Relaxed point defects in K2Cu2HfTe4 (C222)

Each is one defect in a periodic cell, named by the atoms that it adds and removes. Nearby atoms may have rearranged, and its site needn't be the most stable one. Unless it was free, the lattice is the bulk crystal's, which may come from another functional.

One interstitial H atom (Cu12HHf6K12Te24, charge +1), loosely relaxed in r2SCAN:
55
Lattice="0 0 -12.2913 9.2203 7.288 -6.1456 9.2203 -7.288 -6.1456" pbc="T T T"
Te 13.876 -1.51 -20.031
K 13.799 3.601 -19.973
Hf 12.277 0.005 -18.45
Cu 15.373 0.015 -18.452
K 7.575 -3.533 -16.92
K 13.871 -3.528 -16.944
Te 10.702 -1.552 -16.872
Te 7.703 1.521 -16.867
Te 13.868 1.543 -16.871
K 10.705 3.563 -16.932
Te 7.609 5.743 -16.863
Te 10.833 -5.798 -16.805
Cu 6.122 0.003 -15.38
Cu 12.284 0.003 -15.38
Cu 9.192 7.256 -15.371
Te 7.646 -5.744 -13.906
Te 7.711 -1.518 -13.877
Te 13.881 -1.5 -13.882
Te 4.55 1.549 -13.88
Te 10.692 1.53 -13.892
Te 10.796 5.762 -13.89
K 10.759 -3.57 -13.765
K 13.788 3.623 -13.78
K 7.679 3.663 -13.808
Cu 3.111 -0.071 -12.391
Hf 9.222 -7.26 -12.304
Hf 6.161 0.026 -12.307
Cu 9.221 0.006 -12.301
Hf 12.279 0.016 -12.302
Cu 15.352 0.018 -12.276
Hf 18.39 -0.034 -12.305
K 7.708 -3.682 -10.795
K 13.808 -3.626 -10.807
H 2.962 0.203 -10.792
K 10.738 3.633 -10.81
Te 10.81 -5.729 -10.726
Te 4.55 -1.531 -10.701
Te 10.702 -1.518 -10.718
Te 7.73 1.545 -10.726
Te 13.856 1.549 -10.717
Te 7.655 5.803 -10.701
Cu 9.232 -7.224 -9.221
Cu 6.148 0.018 -9.241
Cu 12.281 0.009 -9.228
Te 7.701 -1.527 -7.751
Te 4.539 1.543 -7.775
Te 7.648 -5.724 -7.682
K 10.759 -3.573 -7.702
Te 10.678 1.52 -7.742
K 7.645 3.613 -7.669
Te 10.77 5.753 -7.742
Cu 3.059 0.024 -6.174
Hf 6.109 0.007 -6.168
Cu 9.2 -0.016 -6.153
Te 4.522 -1.51 -4.573

One interstitial H atom (Cu12HHf6K12Te24, charge -1), loosely relaxed in r2SCAN:
55
Lattice="0 0 -12.2913 9.2203 7.288 -6.1456 9.2203 -7.288 -6.1456" pbc="T T T"
Cu 18.41 0.013 -21.458
Te 13.888 -1.545 -19.981
K 13.778 3.676 -19.941
Hf 12.292 -0.011 -18.421
Cu 15.348 0.006 -18.384
Hf 18.414 -0.014 -18.397
K 7.671 -3.655 -16.896
Te 7.789 1.492 -16.893
K 10.733 3.66 -16.942
Te 7.759 5.772 -16.903
Te 10.725 -1.54 -16.826
Te 13.844 1.569 -16.839
Te 10.694 -5.57 -16.536
Cu 6.235 -0.048 -15.411
Cu 12.298 0.006 -15.347
Te 4.738 1.64 -14.022
Te 13.908 -1.51 -13.868
Te 10.719 1.533 -13.853
Te 7.595 -5.757 -13.787
Te 7.733 -1.56 -13.836
K 7.721 3.714 -13.841
Te 10.804 5.755 -13.825
K 10.751 -3.639 -13.682
H 1.684 1.003 -13.224
Cu 3.066 0.268 -12.621
Hf 6.132 0.046 -12.338
Cu 9.233 -0.008 -12.279
Hf 12.316 0.003 -12.282
Cu 15.478 -0.003 -12.292
Hf 0.241 0.17 -12.31
K 7.652 -3.641 -10.757
K 13.906 -3.557 -10.812
Te 4.428 -1.377 -10.79
K 4.559 3.584 -10.766
K 10.745 3.645 -10.769
Te 10.797 -5.811 -10.656
Te 10.736 -1.545 -10.71
Te 7.727 1.527 -10.715
Te 13.913 1.511 -10.706
Te 7.593 5.703 -10.725
Cu 6.115 -0.002 -9.252
Cu 12.337 -0.029 -9.214
Cu 9.203 7.148 -9.216
Te 7.717 -1.556 -7.772
Te 10.711 1.455 -7.752
Te 10.68 5.496 -7.761
Te 7.686 -5.762 -7.743
K 4.615 -3.649 -7.654
Te 4.575 1.54 -7.701
K 10.782 -3.7 -7.602
K 7.667 3.675 -7.628
Cu 9.242 -0.068 -6.167
Hf 6.167 -0.018 -6.162
Cu 3.081 0.004 -6.115
Te 4.597 -1.554 -4.574

One interstitial H atom (Cu12HHf6K12Te24, atomic moments summing to 0.7 μB), loosely relaxed in r2SCAN:
55
Lattice="0 0 -12.2913 9.2203 7.288 -6.1456 9.2203 -7.288 -6.1456" pbc="T T T"
Hf 18.401 0.027 -24.543
Cu 18.374 -0.043 -21.478
Te 13.835 -1.536 -20.013
K 13.808 3.606 -19.952
Hf 12.252 -0.005 -18.434
Cu 15.336 -0.041 -18.401
Hf 18.403 -0.023 -18.419
K 13.776 -3.646 -16.953
K 7.615 -3.611 -16.91
Te 10.665 -1.533 -16.855
Te 7.707 1.516 -16.9
K 10.723 3.624 -16.915
Te 7.609 5.731 -16.877
Te 10.661 -5.685 -16.775
Te 13.84 1.497 -16.842
Cu 6.148 -0.04 -15.426
Cu 12.242 -0.01 -15.356
Te 4.591 1.61 -14.144
Te 13.823 -1.542 -13.867
Te 10.636 1.511 -13.87
Te 10.752 5.726 -13.856
Te 7.589 -5.791 -13.844
K 10.679 -3.606 -13.781
Te 7.608 -1.531 -13.831
K 13.791 3.615 -13.795
K 7.644 3.653 -13.803
Cu 9.113 -0.009 -12.289
Hf 12.233 -0.003 -12.289
Cu 15.333 -0.017 -12.298
Hf 5.966 0.101 -12.288
Cu 3.113 0.219 -12.148
H 4.382 0.912 -11.454
K 13.782 -3.612 -10.867
K 7.658 -3.653 -10.786
K 10.711 3.627 -10.775
Te 10.778 -5.764 -10.732
Te 4.588 -1.704 -10.708
Te 10.642 -1.511 -10.695
Te 7.657 1.523 -10.697
Te 13.841 1.519 -10.721
Te 7.636 5.739 -10.657
Cu 6.121 -0.101 -9.229
Cu 12.264 0.006 -9.216
Te 4.525 1.479 -7.77
Te 7.616 -5.76 -7.709
K 10.737 -3.662 -7.673
Te 7.722 -1.566 -7.723
Te 10.686 1.552 -7.731
K 7.642 3.632 -7.661
Te 10.896 5.882 -7.638
Cu 3.045 -0.027 -6.162
Hf 6.112 -0.026 -6.176
Cu 9.201 -0.005 -6.169
Te 4.528 -1.574 -4.596
Cu 0.021 0.006 -3.032
